Relaxed point defects in HgZn3Te4 (Pmn21)

Each is one defect in a periodic cell, named by the atoms that it adds and removes. Nearby atoms may have rearranged, and its site needn't be the most stable one. Unless it was free, the lattice is the bulk crystal's, which may come from another functional.

One interstitial Ga atom (GaHg6Te24Zn18, charge +3), relaxed in r2SCAN+rVV10:
49
Lattice="0 7.551 -7.1916 8.721 0 -7.1916 -8.721 -7.551 -7.1916" pbc="T T T"
Te 0.025 1.127 -18.582
Zn 0.011 -1.672 -17.922
Zn 2.302 2.441 -17.865
Te 0.003 -1.345 -15.349
Te 2.307 2.564 -15.29
Te -4.396 -1.213 -15.152
Zn -2.24 -2.505 -14.545
Zn 2.234 -2.463 -14.528
Hg -0.003 -6.211 -14.365
Zn -4.364 1.274 -14.395
Zn 4.421 1.349 -14.365
Zn 6.526 5.067 -14.369
Hg 0 1.335 -14.306
Ga -0.004 -4.046 -12.611
Te -4.37 -6.2 -11.756
Te -6.587 -2.643 -11.81
Te -2.072 -2.634 -11.825
Te 2.076 -2.636 -11.829
Te -4.298 1.397 -11.779
Te 4.332 1.407 -11.753
Te 2.04 4.998 -11.754
Te 6.584 4.95 -11.747
Te 0.022 1.235 -11.535
Zn -6.54 -5.091 -10.801
Zn 0.007 -1.247 -10.763
Zn 6.557 2.493 -10.839
Zn 2.168 2.565 -10.783
Hg 4.316 6.276 -10.752
Zn -2.283 -5.119 -10.684
Zn -2.132 2.519 -10.747
Hg 4.748 -1.056 -10.564
Hg -4.726 -1.046 -10.583
Te -6.398 -4.959 -8.172
Te 0.001 -1.375 -8.172
Te -2.242 2.633 -8.153
Te 2.255 2.602 -8.17
Te 6.399 2.558 -8.192
Te -2.289 -4.973 -8.114
Te -0.022 6.261 -8.114
Te -4.281 -1.193 -7.887
Te 4.311 -1.223 -7.862
Zn 2.15 5.05 -7.254
Zn -2.125 -2.532 -7.197
Zn 2.116 -2.53 -7.185
Hg -0.003 1.265 -7.167
Zn 4.299 1.324 -7.182
Te -2.051 -2.609 -4.57
Te 0.007 1.23 -4.37
Zn -0.005 -1.262 -3.582

One interstitial Ga atom (GaHg12Te48Zn36, charge +1), relaxed in r2SCAN+rVV10:
97
Lattice="8.721 7.551 -7.1916 -8.721 7.551 -7.1916 0 15.1021 7.1916" pbc="T T T"
Te -2.09 12.522 -11.778
Te 2.078 12.514 -11.778
Te -0.001 16.307 -11.537
Zn -0.002 13.784 -10.811
Zn -0.007 21.336 -10.82
Te -6.454 10.11 -8.182
Te -2.282 10.103 -8.182
Te 2.26 10.085 -8.179
Te 6.451 10.084 -8.179
Te -0.01 13.668 -8.177
Te 2.241 17.646 -8.162
Te -2.29 17.657 -8.181
Te -0.077 21.281 -8.191
Te 4.348 13.801 -7.995
Te -4.371 13.858 -7.954
Zn 2.073 20.159 -7.269
Zn -4.372 8.854 -7.212
Zn 4.354 8.853 -7.211
Zn -2.198 12.541 -7.225
Zn 2.166 12.522 -7.231
Zn 6.532 12.52 -7.228
Zn -6.554 12.553 -7.228
Hg -0.054 16.286 -7.166
Zn 4.351 16.283 -7.245
Zn -4.363 16.374 -7.206
Zn -2.205 20.089 -7.197
Hg -0.015 23.915 -7.161
Hg -0.018 8.78 -7.147
Ga 4.354 18.934 -6.011
Te -2.079 4.96 -4.588
Te 2.092 4.974 -4.587
Te -4.365 8.932 -4.576
Te 4.359 8.938 -4.58
Te -6.647 12.511 -4.587
Te -2.078 12.511 -4.586
Te 2.07 12.495 -4.602
Te 6.649 12.494 -4.6
Te -4.363 16.506 -4.577
Te -2.092 20.065 -4.566
Te 2.034 20.1 -4.572
Te -4.364 24.04 -4.582
Te 4.359 24.061 -4.587
Te 4.356 16.361 -4.544
Te -0.013 16.304 -4.364
Te -0.007 23.882 -4.36
Te -0.002 8.756 -4.346
Hg -4.362 13.862 -3.651
Zn 0.004 6.232 -3.624
Hg -4.358 6.288 -3.618
Hg 4.365 6.31 -3.57
Zn -6.543 10.071 -3.631
Zn -2.185 10.07 -3.637
Zn 2.178 10.063 -3.621
Zn 6.54 10.061 -3.619
Zn 0.007 13.784 -3.629
Zn -6.545 17.624 -3.611
Zn -2.182 17.621 -3.607
Zn 2.158 17.603 -3.625
Zn 6.555 17.604 -3.624
Hg -4.36 21.415 -3.558
Zn -0.083 21.395 -3.565
Zn -2.189 25.184 -3.624
Zn 2.174 25.182 -3.616
Hg 4.36 13.651 -3.487
Hg 4.37 21.462 -3.543
Te -0.018 6.121 -0.988
Te -2.261 10.088 -0.976
Te 2.279 10.101 -0.99
Te 0.057 13.721 -1.002
Te -6.456 17.668 -0.981
Te -2.279 17.66 -0.98
Te 2.268 17.676 -1
Te 6.433 17.679 -0.999
Te -0.021 21.244 -0.957
Te -4.373 13.89 -0.804
Te -4.372 21.426 -0.755
Te 4.347 21.424 -0.756
Te 4.351 13.871 -0.72
Zn -2.101 12.602 -0.093
Hg 0.009 1.23 0.046
Hg 0.038 8.738 0.028
Zn 2.19 12.529 -0.012
Zn -4.37 16.418 -0.022
Hg 0.001 16.352 0.031
Zn 4.352 16.418 -0.024
Zn -6.54 20.114 -0.022
Zn -2.205 20.107 -0.023
Zn 2.169 20.116 -0.028
Zn 6.527 20.12 -0.027
Te -2.032 12.544 2.61
Te 2.09 12.516 2.619
Te 0.007 8.754 2.828
Te 0.005 16.33 2.83
Zn 0.083 13.842 3.623
Zn -2.174 17.629 3.577
Zn 2.185 17.635 3.568
Te -0.002 13.695 6.231
